Relaxed structures: Pbcn Mo2C(111) on Pm-3m MgPd(110)

2 cells of Mo2C(111) on 7 of MgPd(110), with [1-10] along [1-1-2]; the film is strained by +2.6% and −3.0% in the plane and +0.1% along its normal. The learned potential PET-MAD placed the film on the substrate, for up to three pairs of terminations. DFT then relaxed up to 6 Å on each side of the interface, with the rest of the substrate held and the rest of the film rigid, and the same atoms of each slab alone.

The interface (32 C, 42 Mg, 64 Mo and 42 Pd atoms), relaxed in r2SCAN+rVV10:
180
Lattice="-6.2844 4.4437 0 -9.4266 -8.8875 0 0 0 38.4" pbc="T T F"
Mg -9.427 -6.664 7.186
Mg -12.569 -2.22 7.186
Mg -9.427 -2.22 7.186
Mg -6.285 -2.22 7.186
Mg -3.143 -2.22 7.186
Mg -6.285 2.223 7.186
Mg -3.143 2.223 7.186
Pd -14.14 -4.443 7.415
Pd -10.997 -4.443 7.415
Pd -7.855 -4.443 7.415
Pd -4.713 -4.443 7.415
Pd -7.855 0.001 7.415
Pd -4.713 0.001 7.415
Pd -1.571 0.001 7.415
Pd -10.997 -6.667 9.477
Pd -7.855 -6.667 9.477
Mg -12.569 -4.445 9.512
Mg -9.427 -4.445 9.512
Mg -6.284 -4.445 9.512
Pd -10.998 -2.223 9.477
Pd -7.855 -2.223 9.477
Pd -4.713 -2.223 9.477
Mg -9.427 -0.001 9.512
Mg -6.284 -0.001 9.512
Mg -3.142 -0.001 9.512
Pd -7.855 2.221 9.477
Pd -4.713 2.221 9.477
Mg -6.284 4.442 9.512
Mg -9.427 -6.666 11.696
Pd -14.14 -4.444 11.696
Pd -10.998 -4.444 11.696
Pd -7.856 -4.444 11.696
Pd -4.713 -4.444 11.696
Mg -12.569 -2.222 11.696
Mg -9.427 -2.222 11.696
Mg -6.284 -2.222 11.696
Mg -3.142 -2.222 11.696
Pd -7.856 0 11.696
Pd -4.713 0 11.696
Pd -1.571 0 11.696
Mg -6.284 2.222 11.696
Mg -3.142 2.222 11.696
Pd -11.004 -6.664 13.881
Pd -7.883 -6.675 13.891
Mg -12.566 -4.428 13.911
Mg -9.416 -4.448 13.861
Mg -6.277 -4.436 13.929
Pd -10.941 -2.218 13.94
Pd -7.894 -2.227 13.935
Pd -4.683 -2.2 13.935
Mg -9.422 0.002 13.877
Mg -6.271 -0.009 13.93
Mg -3.132 0.002 13.925
Mg -0.037 -0.007 13.923
Pd -7.876 2.208 13.895
Pd -4.699 2.24 13.917
Pd -10.902 -4.467 16.035
Mg -12.567 -2.211 16.036
Mg -12.48 -6.661 16.131
Mg -9.484 -6.708 16.15
Pd -7.954 -4.47 16.089
Pd -14.187 -4.448 16.095
Mg -6.335 -2.236 16.114
Pd -7.927 -0.055 16.091
Pd -10.879 0.029 16.062
Pd -4.671 0.012 16.121
Mg -6.341 2.22 16.074
Mg -3.026 -2.218 16.239
Pd -1.604 0.002 16.201
Mg -9.468 -2.27 16.399
Mg -6.225 -4.634 18.052
Mg -12.425 -4.237 18.069
Pd -4.723 -2.159 18.131
Pd -4.654 2.24 18.102
Pd -7.96 -6.604 18.235
Mg -6.392 0.201 18.191
Mg -6.339 4.256 18.429
Pd -10.961 -6.774 18.591
Pd -7.595 -2.505 18.603
Mg -9.271 -0.331 18.642
Mg -9.546 -4.436 18.812
Mg -3.348 0.056 19.032
Pd -8.201 2.176 19.076
Pd -11.225 -2.087 19.471
Mo -12.876 -5.831 20.274
Mo -4.974 -3.554 20.282
Mo -13.837 -3.476 20.425
Mo -5.991 -1.264 20.474
Mo -5.668 1.716 20.736
Mo -7.207 -4.945 20.771
C -7.743 2.225 21.144
C -9.306 -4.453 21.15
Mo -8.816 -2.488 21.157
C -12.453 -2.218 21.239
Mo -0.957 -0.249 21.212
C -4.6 0.027 21.215
Mo -9.981 -6.337 21.542
Mo -8.395 0.346 21.59
Mo -11.262 -3.854 21.807
Mo -3.414 -1.615 21.804
C -8.801 -8.031 22.028
C -11.921 -5.816 22.096
C -4.06 -3.596 22.102
C -7.249 -1.361 22.065
Mo -10.94 -1.166 22.272
Mo -3.081 1.054 22.266
Mo -13.98 -5.293 22.644
Mo -6.118 -3.067 22.64
Mo -7.36 -6.875 23.071
Mo -5.76 -0.2 23.061
Mo -8.679 -4.465 23.295
Mo -7.099 2.196 23.329
Mo -9.901 -8.248 23.824
Mo -8.343 -1.597 23.81
Mo -11.324 -5.805 24.08
Mo -9.756 0.864 24.088
C -10.381 -1.105 24.317
C -2.523 1.119 24.307
C -7.258 -3.303 24.359
C -5.686 3.366 24.36
Mo -11.027 -3.055 24.502
Mo -3.167 -0.826 24.515
Mo -6.047 -4.951 24.906
Mo -4.473 1.717 24.922
C -9.82 -4.689 25.083
C -12.976 -2.46 25.082
C -5.122 -0.239 25.082
C -8.247 1.977 25.088
Mo -13.568 -4.421 25.347
Mo -5.713 -2.197 25.345
Mo -8.738 -6.403 25.579
Mo -7.171 0.258 25.588
Mo -8.374 -3.547 26.096
Mo -6.803 3.119 26.096
Mo -9.759 -1.115 26.364
Mo -1.903 1.107 26.364
Mo -10.975 -4.939 26.837
Mo -3.119 -2.717 26.837
Mo -12.402 -2.45 27.106
Mo -4.546 -0.228 27.106
C -9.86 -6.638 27.339
C -8.289 0.028 27.339
C -12.961 -4.417 27.374
C -5.106 -2.195 27.374
Mo -5.772 -4.134 27.554
Mo -4.201 2.531 27.554
Mo -14.931 -3.82 27.912
Mo -7.076 -1.598 27.912
C -7.747 -3.548 28.107
C -10.918 -1.335 28.132
C -3.062 0.887 28.132
C -6.176 3.117 28.107
Mo -8.347 -5.511 28.31
Mo -6.776 1.155 28.31
Mo -9.79 -3.032 28.572
Mo -1.935 -0.81 28.572
Mo -10.964 -6.894 29.101
Mo -9.393 -0.229 29.101
Mo -12.339 -4.362 29.423
Mo -4.483 -2.14 29.423
Mo -11.971 -1.531 29.93
Mo -4.115 0.69 29.93
Mo -7.265 -3.528 30.124
Mo -5.694 3.138 30.124
C -7.703 -5.513 30.448
C -6.132 1.153 30.448
Mo -8.367 -7.449 30.511
C -10.93 -3.231 30.512
C -3.075 -1.009 30.512
Mo -6.796 -0.783 30.511
Mo -9.735 -4.951 30.646
Mo -8.164 1.714 30.646
C -13.623 -4.662 31.14
C -5.767 -2.44 31.14
Mo -9.308 -2.134 31.093
Mo -1.452 0.088 31.093
C -10.293 -6.834 31.274
Mo -12.358 -6.211 31.289
Mo -4.502 -3.99 31.289
C -8.722 -0.168 31.274

The strained slab of Pbcn Mo2C(111) alone (32 C and 64 Mo atoms), relaxed in r2SCAN+rVV10:
96
Lattice="-6.2844 4.4437 0 -9.4266 -8.8875 0 0 0 25.6" pbc="T T F"
Mo -12.953 -5.765 7.262
Mo -5.097 -3.543 7.262
Mo -13.762 -3.394 7.533
Mo -5.907 -1.173 7.533
Mo -7.239 -4.847 8.062
C -9.357 -4.377 8.114
C -12.328 -2.089 8.078
C -4.472 0.133 8.077
Mo -5.668 1.818 8.062
C -7.785 2.289 8.114
Mo -8.801 -2.438 8.303
Mo -0.945 -0.217 8.303
Mo -9.942 -6.261 8.67
Mo -8.371 0.404 8.67
Mo -11.283 -3.781 8.827
Mo -3.427 -1.559 8.827
C -8.78 -7.963 9.039
C -11.938 -5.77 9.024
C -4.082 -3.548 9.025
C -7.209 -1.298 9.039
Mo -10.913 -1.107 9.308
Mo -3.058 1.115 9.308
Mo -13.972 -5.232 9.636
Mo -6.116 -3.01 9.636
Mo -7.333 -6.803 10.093
Mo -5.762 -0.137 10.093
Mo -8.697 -4.387 10.345
Mo -7.126 2.279 10.345
Mo -9.894 -8.196 10.854
Mo -8.323 -1.53 10.854
Mo -11.341 -5.728 11.082
Mo -9.77 0.938 11.082
C -10.377 -1.041 11.342
C -2.521 1.181 11.342
C -7.248 -3.237 11.39
C -5.677 3.429 11.39
Mo -11.033 -2.997 11.542
Mo -3.178 -0.775 11.541
Mo -6.052 -4.883 11.947
Mo -4.481 1.782 11.946
C -9.845 -4.632 12.114
C -12.985 -2.393 12.114
C -5.129 -0.171 12.114
C -8.274 2.034 12.114
Mo -13.563 -4.363 12.375
Mo -5.708 -2.141 12.375
Mo -8.733 -6.331 12.606
Mo -7.162 0.334 12.606
Mo -8.378 -3.492 13.124
Mo -6.807 3.173 13.124
Mo -9.763 -1.06 13.392
Mo -1.907 1.161 13.392
Mo -10.979 -4.884 13.865
Mo -3.124 -2.663 13.865
Mo -12.406 -2.395 14.134
Mo -4.551 -0.174 14.134
C -9.864 -6.583 14.367
C -12.966 -4.363 14.402
C -5.11 -2.141 14.402
C -8.293 0.082 14.367
Mo -5.776 -4.08 14.582
Mo -4.205 2.586 14.582
Mo -14.936 -3.766 14.94
Mo -7.08 -1.544 14.94
C -7.752 -3.494 15.135
C -6.181 3.172 15.135
C -10.922 -1.281 15.16
C -3.067 0.941 15.16
Mo -8.351 -5.457 15.338
Mo -6.78 1.209 15.338
Mo -9.795 -2.977 15.6
Mo -1.939 -0.756 15.6
Mo -10.969 -6.84 16.129
Mo -9.398 -0.174 16.129
Mo -12.343 -4.307 16.451
Mo -4.488 -2.085 16.451
Mo -11.975 -1.477 16.958
Mo -4.12 0.745 16.958
Mo -7.27 -3.473 17.152
Mo -5.699 3.192 17.152
Mo -8.372 -7.395 17.538
C -7.707 -5.459 17.476
C -10.934 -3.177 17.54
C -3.079 -0.955 17.54
Mo -6.801 -0.729 17.538
C -6.136 1.207 17.476
Mo -9.74 -4.897 17.674
Mo -8.168 1.769 17.674
Mo -9.312 -2.08 18.121
Mo -1.457 0.142 18.121
C -13.627 -4.608 18.168
C -5.771 -2.386 18.168
C -10.297 -6.779 18.302
Mo -12.362 -6.157 18.317
Mo -4.506 -3.935 18.317
C -8.726 -0.114 18.302

The interface (32 C, 42 Mg, 64 Mo and 42 Pd atoms), relaxed in r2SCAN+rVV10:
180
Lattice="-6.2844 4.4437 0 -9.4266 -8.8875 0 0 0 38.4" pbc="T T F"
Mg -9.427 -6.664 7.072
Mg -12.569 -2.22 7.072
Mg -9.427 -2.22 7.072
Mg -6.285 -2.22 7.072
Mg -3.143 -2.22 7.072
Mg -6.285 2.223 7.072
Mg -3.143 2.223 7.072
Pd -14.14 -4.443 7.301
Pd -10.997 -4.443 7.301
Pd -7.855 -4.443 7.301
Pd -4.713 -4.443 7.301
Pd -7.855 0.001 7.301
Pd -4.713 0.001 7.301
Pd -1.571 0.001 7.301
Pd -10.997 -6.667 9.363
Pd -7.855 -6.667 9.363
Mg -12.569 -4.445 9.398
Mg -9.427 -4.445 9.398
Mg -6.284 -4.445 9.398
Pd -10.998 -2.223 9.363
Pd -7.855 -2.223 9.363
Pd -4.713 -2.223 9.363
Mg -9.427 -0.001 9.398
Mg -6.284 -0.001 9.398
Mg -3.142 -0.001 9.398
Pd -7.855 2.221 9.363
Pd -4.713 2.221 9.363
Mg -6.284 4.442 9.398
Mg -9.427 -6.666 11.582
Pd -14.14 -4.444 11.582
Pd -10.998 -4.444 11.582
Pd -7.856 -4.444 11.582
Pd -4.713 -4.444 11.582
Mg -12.569 -2.222 11.582
Mg -9.427 -2.222 11.582
Mg -6.284 -2.222 11.582
Mg -3.142 -2.222 11.582
Pd -7.856 0 11.582
Pd -4.713 0 11.582
Pd -1.571 0 11.582
Mg -6.284 2.222 11.582
Mg -3.142 2.222 11.582
Mg -15.67 -4.447 13.715
Pd -7.84 -2.226 13.743
Pd -10.962 -6.659 13.79
Pd -7.918 -6.653 13.812
Mg -12.562 -4.422 13.816
Mg -9.444 -4.433 13.786
Mg -6.306 -4.437 13.829
Pd -11.004 -2.194 13.793
Pd -4.731 -2.217 13.842
Mg -9.437 0.022 13.806
Mg -6.308 0.008 13.8
Mg -3.167 -0.006 13.804
Pd -7.881 2.221 13.811
Pd -4.701 2.229 13.773
Pd -1.439 0.002 15.804
Mg -9.306 -2.18 15.913
Mg -12.491 -6.61 15.959
Pd -4.724 -4.452 16.027
Pd -14.203 -4.445 16.014
Pd -10.964 -4.394 15.993
Pd -7.969 -4.434 16.034
Mg -12.702 -2.189 15.97
Pd -7.879 0.012 16.045
Pd -4.783 0.037 15.995
Mg -6.286 2.236 15.98
Mg -3.174 -2.289 16.148
Mg -6.326 -2.192 16.072
Mg -9.514 -6.656 16.242
Pd -10.916 -2.265 17.805
Mg -2.872 -0.072 17.793
Pd -4.49 2.155 18.048
Mg -12.658 -4.276 18.178
Mg -6.434 -4.317 18.168
Pd -7.961 -6.458 18.364
Pd -7.96 -2.145 18.426
Pd -5.037 -1.767 18.358
Mg -6.608 0.531 18.35
Mg -9.602 0.002 18.549
Mg -6.28 4.093 18.493
Mg -9.719 -4.437 18.818
Pd -10.883 -6.924 18.899
Pd -2.548 -2.059 19.531
Mo -11.794 -1.782 20.053
Mo -4.021 0.413 20.099
Mo -13.148 -5.628 20.566
Mo -5.219 -3.262 20.555
C -7.353 -2.812 20.568
Mo -8.325 -7.512 20.732
C -2.511 1.622 20.728
Mo -6.746 -0.894 20.763
C -10.391 -0.555 20.766
C -5.762 3.888 20.759
Mo -7.849 -4.725 21.124
Mo -6.329 1.941 21.138
Mo -9.266 -2.289 21.329
C -9.899 -4.231 21.424
Mo -1.417 -0.035 21.411
C -13.018 -2.003 21.644
C -8.316 2.444 21.556
C -5.193 0.225 21.68
Mo -10.457 -6.177 21.793
Mo -8.884 0.461 21.828
Mo -11.917 -3.747 22.048
Mo -4.046 -1.505 22.119
Mo -11.577 -0.811 22.643
Mo -3.742 1.416 22.662
Mo -14.519 -5.068 22.899
Mo -6.655 -2.852 22.866
Mo -7.854 -6.661 23.369
Mo -6.294 0.018 23.402
Mo -9.305 -4.167 23.543
Mo -7.726 2.484 23.637
C -9.894 -6.141 23.84
C -13.026 -3.922 23.849
C -8.34 0.507 23.85
C -5.199 -1.701 23.872
Mo -10.536 -8.094 24.075
Mo -8.97 -1.446 24.082
Mo -11.854 -5.564 24.422
Mo -4.013 -3.345 24.422
C -7.795 -3.102 24.63
C -10.926 -0.86 24.641
C -3.066 1.367 24.644
C -6.215 3.583 24.652
Mo -11.517 -2.833 24.864
Mo -3.666 -0.616 24.875
Mo -5.106 1.872 25.147
Mo -6.682 -4.793 25.154
Mo -14.175 -4.163 25.637
Mo -6.32 -1.941 25.637
Mo -9.276 -6.175 25.906
Mo -7.705 0.491 25.906
Mo -8.923 -3.338 26.377
Mo -7.352 3.328 26.377
Mo -10.346 -0.841 26.648
Mo -2.491 1.381 26.648
C -7.808 -5.026 26.89
C -10.931 -2.806 26.875
C -3.075 -0.584 26.875
C -6.236 1.64 26.89
Mo -11.575 -4.751 27.104
Mo -3.72 -2.529 27.104
Mo -12.896 -2.218 27.465
Mo -5.04 0.004 27.465
C -10.432 -6.403 27.665
C -13.535 -4.173 27.663
C -5.68 -1.951 27.663
C -8.861 0.263 27.665
Mo -6.298 -3.906 27.878
Mo -4.727 2.76 27.878
Mo -9.275 -8.085 28.113
Mo -7.704 -1.42 28.113
Mo -8.932 -5.298 28.652
Mo -7.361 1.368 28.652
Mo -10.323 -2.844 28.888
Mo -2.468 -0.622 28.888
Mo -11.546 -6.589 29.474
Mo -9.975 0.076 29.474
Mo -12.983 -4.147 29.698
Mo -5.128 -1.925 29.698
C -8.834 -1.656 29.848
C -0.978 0.566 29.848
C -5.677 -3.861 30.031
C -4.106 2.805 30.031
Mo -6.271 -5.812 30.113
Mo -4.699 0.853 30.113
Mo -7.69 -3.373 30.28
Mo -6.119 3.293 30.28
Mo -8.845 -7.2 30.684
Mo -7.274 -0.534 30.684
C -8.182 -5.302 30.82
C -11.567 -3.079 30.812
C -3.712 -0.857 30.812
C -6.611 1.364 30.82
Mo -10.225 -4.676 30.903
Mo -8.654 1.989 30.903
Mo -9.993 -1.951 31.409
Mo -2.138 0.27 31.409

The strained slab of Pbcn Mo2C(111) alone (32 C and 64 Mo atoms), relaxed in r2SCAN+rVV10:
96
Lattice="-6.2844 4.4437 0 -9.4266 -8.8875 0 0 0 25.6" pbc="T T F"
Mo -11.898 -1.7 7.133
Mo -4.042 0.521 7.133
C -10.34 -0.545 7.649
C -2.485 1.677 7.649
Mo -13.206 -5.547 7.687
Mo -5.35 -3.325 7.687
C -7.414 -2.738 7.699
C -5.843 3.928 7.699
Mo -8.357 -7.483 7.872
Mo -6.786 -0.818 7.872
Mo -7.952 -4.663 8.212
Mo -6.381 2.003 8.212
C -9.966 -4.169 8.472
Mo -9.316 -2.218 8.484
C -2.111 -1.947 8.472
Mo -1.461 0.004 8.484
C -6.77 -6.37 8.672
C -5.199 0.296 8.672
Mo -10.513 -6.12 8.844
Mo -8.942 0.546 8.844
Mo -11.957 -3.686 9.083
Mo -4.102 -1.464 9.083
Mo -11.578 -0.751 9.646
Mo -3.723 1.471 9.646
Mo -14.537 -5.025 9.909
Mo -6.681 -2.804 9.909
Mo -7.915 -6.634 10.398
Mo -6.344 0.031 10.398
Mo -9.326 -4.145 10.628
Mo -7.755 2.521 10.628
C -9.949 -6.113 10.877
C -13.055 -3.871 10.893
C -5.199 -1.649 10.893
C -8.378 0.553 10.877
Mo -10.575 -8.065 11.098
Mo -9.004 -1.4 11.098
Mo -11.899 -5.524 11.465
Mo -4.044 -3.303 11.465
C -7.823 -3.044 11.678
C -10.963 -0.813 11.671
C -3.108 1.409 11.671
C -6.252 3.622 11.678
Mo -11.55 -2.793 11.907
Mo -3.695 -0.571 11.907
Mo -6.71 -4.739 12.179
Mo -5.139 1.926 12.179
Mo -14.204 -4.114 12.668
Mo -6.349 -1.892 12.668
Mo -9.304 -6.126 12.937
Mo -7.733 0.54 12.937
Mo -8.952 -3.289 13.407
Mo -7.381 3.377 13.407
Mo -10.375 -0.792 13.679
Mo -2.52 1.43 13.679
C -7.836 -4.977 13.921
C -10.96 -2.757 13.906
C -3.104 -0.535 13.906
C -6.265 1.689 13.921
Mo -11.604 -4.702 14.135
Mo -3.749 -2.48 14.135
Mo -12.924 -2.169 14.496
Mo -5.069 0.053 14.496
C -10.461 -6.354 14.696
C -13.564 -4.124 14.694
C -5.709 -1.902 14.694
C -8.89 0.312 14.696
Mo -6.327 -3.857 14.909
Mo -4.756 2.809 14.909
Mo -9.304 -8.036 15.144
Mo -7.733 -1.371 15.144
Mo -8.96 -5.249 15.682
Mo -7.389 1.417 15.682
Mo -10.352 -2.795 15.919
Mo -2.497 -0.573 15.919
Mo -11.575 -6.54 16.505
Mo -10.004 0.126 16.505
Mo -13.012 -4.098 16.728
Mo -5.157 -1.876 16.728
C -8.862 -1.606 16.879
C -1.007 0.615 16.879
Mo -6.299 -5.763 17.144
C -5.706 -3.812 17.062
Mo -4.728 0.903 17.144
C -4.135 2.854 17.062
Mo -7.719 -3.324 17.311
Mo -6.148 3.342 17.311
Mo -8.874 -7.151 17.715
Mo -7.303 -0.485 17.715
C -11.596 -3.03 17.843
C -3.74 -0.808 17.843
C -8.211 -5.253 17.851
Mo -10.254 -4.627 17.934
C -6.64 1.413 17.851
Mo -8.682 2.038 17.934
Mo -10.022 -1.902 18.44
Mo -2.166 0.32 18.44

The interface (32 C, 42 Mg, 64 Mo and 42 Pd atoms), relaxed in r2SCAN+rVV10:
180
Lattice="-6.2844 4.4437 0 -9.4266 -8.8875 0 0 0 38.4" pbc="T T F"
Mg -9.427 -6.664 7.133
Mg -12.569 -2.22 7.133
Mg -9.427 -2.22 7.133
Mg -6.285 -2.22 7.133
Mg -3.143 -2.22 7.133
Mg -6.285 2.223 7.133
Mg -3.143 2.223 7.133
Pd -14.14 -4.443 7.361
Pd -10.997 -4.443 7.361
Pd -7.855 -4.443 7.361
Pd -4.713 -4.443 7.361
Pd -7.855 0.001 7.361
Pd -4.713 0.001 7.361
Pd -1.571 0.001 7.361
Pd -10.997 -6.667 9.423
Pd -7.855 -6.667 9.423
Pd -10.998 -2.223 9.423
Pd -7.855 -2.223 9.423
Pd -4.713 -2.223 9.423
Pd -7.855 2.221 9.423
Pd -4.713 2.221 9.423
Mg -12.569 -4.445 9.458
Mg -9.427 -4.445 9.458
Mg -6.284 -4.445 9.458
Mg -9.427 -0.001 9.458
Mg -6.284 -0.001 9.458
Mg -3.142 -0.001 9.458
Mg -6.284 4.442 9.458
Mg -9.427 -6.666 11.642
Pd -14.14 -4.444 11.642
Pd -10.998 -4.444 11.642
Pd -7.856 -4.444 11.642
Pd -4.713 -4.444 11.642
Mg -12.569 -2.222 11.642
Mg -9.427 -2.222 11.642
Mg -6.284 -2.222 11.642
Mg -3.142 -2.222 11.642
Pd -7.856 0 11.642
Pd -4.713 0 11.642
Pd -1.571 0 11.642
Mg -6.284 2.222 11.642
Mg -3.142 2.222 11.642
Pd -10.991 -2.207 13.841
Pd -7.87 -2.23 13.819
Pd -4.717 -2.231 13.848
Mg -6.287 -0.011 13.829
Mg -0.002 -0.001 13.831
Pd -4.745 2.214 13.832
Pd -10.962 -6.654 13.857
Pd -7.87 -6.685 13.857
Mg -9.428 -4.451 13.866
Mg -6.311 -4.451 13.854
Mg -12.549 -4.446 13.868
Mg -9.422 0.011 13.875
Mg -3.145 -0.003 13.861
Pd -7.831 2.215 13.878
Pd -14.196 -4.506 16.024
Mg -12.596 -2.219 16.027
Mg -6.306 -2.247 16.036
Pd -1.506 0.032 16.009
Mg -3.15 2.225 15.98
Pd -10.957 -4.428 16.107
Pd -7.886 -4.43 16.083
Pd -4.763 -4.436 16.06
Mg -9.404 -2.222 16.057
Mg -3.111 -2.214 16.075
Pd -7.797 -0.053 16.05
Pd -4.777 -0.012 16.052
Mg -9.321 -6.648 16.204
Mg -6.323 2.159 16.169
Pd -11.051 -6.627 18.103
Pd -10.942 -2.173 18.144
Mg -3.15 -0.081 18.114
Mg -9.378 0.138 18.123
Mg -12.696 -4.218 18.159
Pd -4.835 -2.151 18.194
Mg -6.428 -4.594 18.309
Pd -7.832 -2.242 18.268
Pd -4.509 2.142 18.257
Mg -6.249 4.169 18.297
Mg -6.427 0.06 18.652
Mg -9.687 -4.419 18.98
Pd -8.359 -6.78 19.105
Pd -8.221 2.303 19.331
C -3.677 1.236 20.216
C -8.176 -3.2 20.297
C -11.516 -0.931 20.267
Mo -1.553 0.794 20.31
Mo -9.433 -1.573 20.35
C -6.742 3.53 20.436
Mo -12.491 -5.705 20.461
Mo -4.62 -3.418 20.466
Mo -12.095 -2.845 20.731
Mo -4.25 -0.653 20.803
Mo -5.585 1.893 20.992
Mo -7.139 -4.79 21.108
C -6.246 -0.057 21.128
C -7.797 -6.742 21.16
C -10.916 -4.534 21.16
C -3.045 -2.327 21.2
Mo -6.753 -2.045 21.42
Mo -14.601 -4.266 21.458
Mo -9.843 -6.23 21.698
Mo -8.29 0.399 21.681
Mo -9.452 -3.42 22.17
Mo -1.626 -1.192 22.248
Mo -10.91 -0.909 22.522
Mo -3.023 1.295 22.489
Mo -11.986 -4.694 23.01
Mo -4.161 -2.505 23.042
Mo -5.662 -0.029 23.221
Mo -7.224 -6.706 23.278
C -10.955 -6.435 23.479
C -14.08 -4.232 23.471
C -6.233 -1.998 23.469
C -9.376 0.215 23.474
Mo -6.87 -3.95 23.689
Mo -5.3 2.708 23.686
Mo -9.781 -8.096 24.038
Mo -8.208 -1.443 24.031
C -8.846 -3.389 24.221
C -7.27 3.278 24.249
C -11.987 -1.163 24.28
C -4.138 1.049 24.261
Mo -9.408 -5.367 24.485
Mo -7.845 1.303 24.48
Mo -10.854 -2.868 24.768
Mo -3.01 -0.641 24.775
Mo -12.082 -6.701 25.234
Mo -10.503 -0.036 25.244
Mo -13.461 -4.266 25.524
Mo -5.605 -2.044 25.524
Mo -6.813 -5.85 26.019
Mo -5.242 0.815 26.019
Mo -8.24 -3.381 26.253
Mo -6.669 3.285 26.253
C -8.835 -5.335 26.512
C -11.998 -3.112 26.516
C -4.143 -0.89 26.516
C -7.264 1.33 26.512
Mo -9.492 -7.276 26.713
Mo -7.92 -0.61 26.713
Mo -10.807 -4.748 27.083
Mo -2.952 -2.526 27.083
C -14.588 -4.478 27.239
C -6.732 -2.257 27.239
C -11.451 -6.708 27.278
C -9.88 -0.043 27.278
Mo -10.505 -2 27.543
Mo -2.649 0.222 27.543
Mo -5.627 -3.961 27.741
Mo -4.056 2.704 27.741
Mo -13.129 -3.358 28.275
Mo -5.274 -1.137 28.275
Mo -8.237 -5.37 28.527
Mo -6.666 1.295 28.527
Mo -7.872 -2.475 28.997
Mo -6.301 4.191 28.997
Mo -10.925 -6.602 29.324
Mo -9.354 0.063 29.324
C -6.769 -4.189 29.513
C -5.198 2.477 29.513
C -9.908 -1.94 29.608
C -2.053 0.282 29.608
Mo -10.562 -3.925 29.816
Mo -2.707 -1.703 29.816
Mo -11.924 -1.447 29.919
Mo -4.069 0.775 29.919
Mo -13.052 -5.281 30.307
Mo -5.196 -3.059 30.307
C -9.453 -5.598 30.459
C -12.491 -3.344 30.481
C -4.636 -1.123 30.481
C -7.882 1.067 30.459
Mo -8.287 -7.306 30.597
Mo -6.716 -0.641 30.597
Mo -8.045 -4.291 31.06
Mo -6.474 2.374 31.06
Mo -8.878 -1.972 31.355
Mo -1.022 0.25 31.355

The strained slab of Pbcn Mo2C(111) alone (32 C and 64 Mo atoms), relaxed in r2SCAN+rVV10:
96
Lattice="-6.2844 4.4437 0 -9.4266 -8.8875 0 0 0 25.6" pbc="T T F"
C -8.212 -3.132 7.332
Mo -9.471 -1.553 7.32
C -11.542 -0.918 7.266
Mo -1.615 0.669 7.32
C -3.686 1.304 7.265
C -6.641 3.534 7.332
Mo -12.517 -5.606 7.492
Mo -4.662 -3.384 7.491
Mo -12.152 -2.792 7.857
Mo -4.297 -0.57 7.858
Mo -7.166 -4.728 8.027
C -10.891 -4.506 7.994
C -3.035 -2.284 7.994
Mo -5.595 1.938 8.027
C -7.884 -6.669 8.081
C -6.313 -0.003 8.081
Mo -14.645 -4.214 8.422
Mo -6.79 -1.992 8.423
Mo -9.899 -6.219 8.629
Mo -8.328 0.447 8.629
Mo -9.536 -3.364 9.126
Mo -1.68 -1.142 9.126
Mo -10.932 -0.89 9.477
Mo -3.076 1.332 9.477
Mo -12.072 -4.738 9.931
Mo -4.216 -2.516 9.931
Mo -7.238 -6.683 10.219
Mo -5.667 -0.017 10.219
C -10.95 -6.415 10.422
C -14.129 -4.197 10.448
C -6.273 -1.975 10.448
C -9.379 0.25 10.422
Mo -6.901 -3.931 10.644
Mo -5.33 2.735 10.643
Mo -9.824 -8.081 11.021
Mo -8.253 -1.415 11.021
C -8.882 -3.362 11.174
C -12.007 -1.137 11.237
C -4.152 1.085 11.237
C -7.311 3.304 11.174
Mo -9.445 -5.331 11.447
Mo -7.874 1.334 11.447
Mo -10.883 -2.83 11.739
Mo -3.027 -0.608 11.739
Mo -12.094 -6.651 12.193
Mo -10.523 0.014 12.193
Mo -13.489 -4.234 12.482
Mo -5.633 -2.012 12.482
Mo -6.841 -5.818 12.978
Mo -5.27 0.848 12.978
Mo -8.268 -3.348 13.212
Mo -6.697 3.318 13.212
C -8.863 -5.303 13.47
C -12.026 -3.079 13.474
C -4.171 -0.857 13.474
C -7.292 1.363 13.47
Mo -9.52 -7.243 13.671
Mo -7.949 -0.578 13.671
Mo -10.836 -4.716 14.042
Mo -2.98 -2.494 14.042
C -11.479 -6.676 14.237
C -14.616 -4.446 14.197
C -6.76 -2.224 14.197
C -9.908 -0.01 14.237
Mo -10.533 -1.967 14.502
Mo -2.678 0.255 14.502
Mo -5.655 -3.929 14.699
Mo -4.084 2.737 14.699
Mo -13.158 -3.326 15.233
Mo -5.302 -1.104 15.233
Mo -8.266 -5.338 15.486
Mo -6.695 1.328 15.486
Mo -7.9 -2.442 15.956
Mo -6.329 4.223 15.956
Mo -10.954 -6.57 16.282
Mo -9.383 0.096 16.282
C -6.798 -4.156 16.472
C -5.227 2.509 16.472
C -9.937 -1.907 16.567
C -2.081 0.315 16.567
Mo -10.59 -3.892 16.775
Mo -2.735 -1.67 16.775
Mo -11.953 -1.415 16.878
Mo -4.097 0.807 16.878
Mo -13.08 -5.248 17.266
Mo -5.224 -3.027 17.266
C -9.481 -5.566 17.418
C -12.52 -3.312 17.439
C -4.664 -1.09 17.439
C -7.91 1.1 17.418
Mo -8.315 -7.274 17.555
Mo -6.744 -0.608 17.555
Mo -8.074 -4.258 18.019
Mo -6.503 2.407 18.019
Mo -8.906 -1.939 18.314
Mo -1.05 0.283 18.314
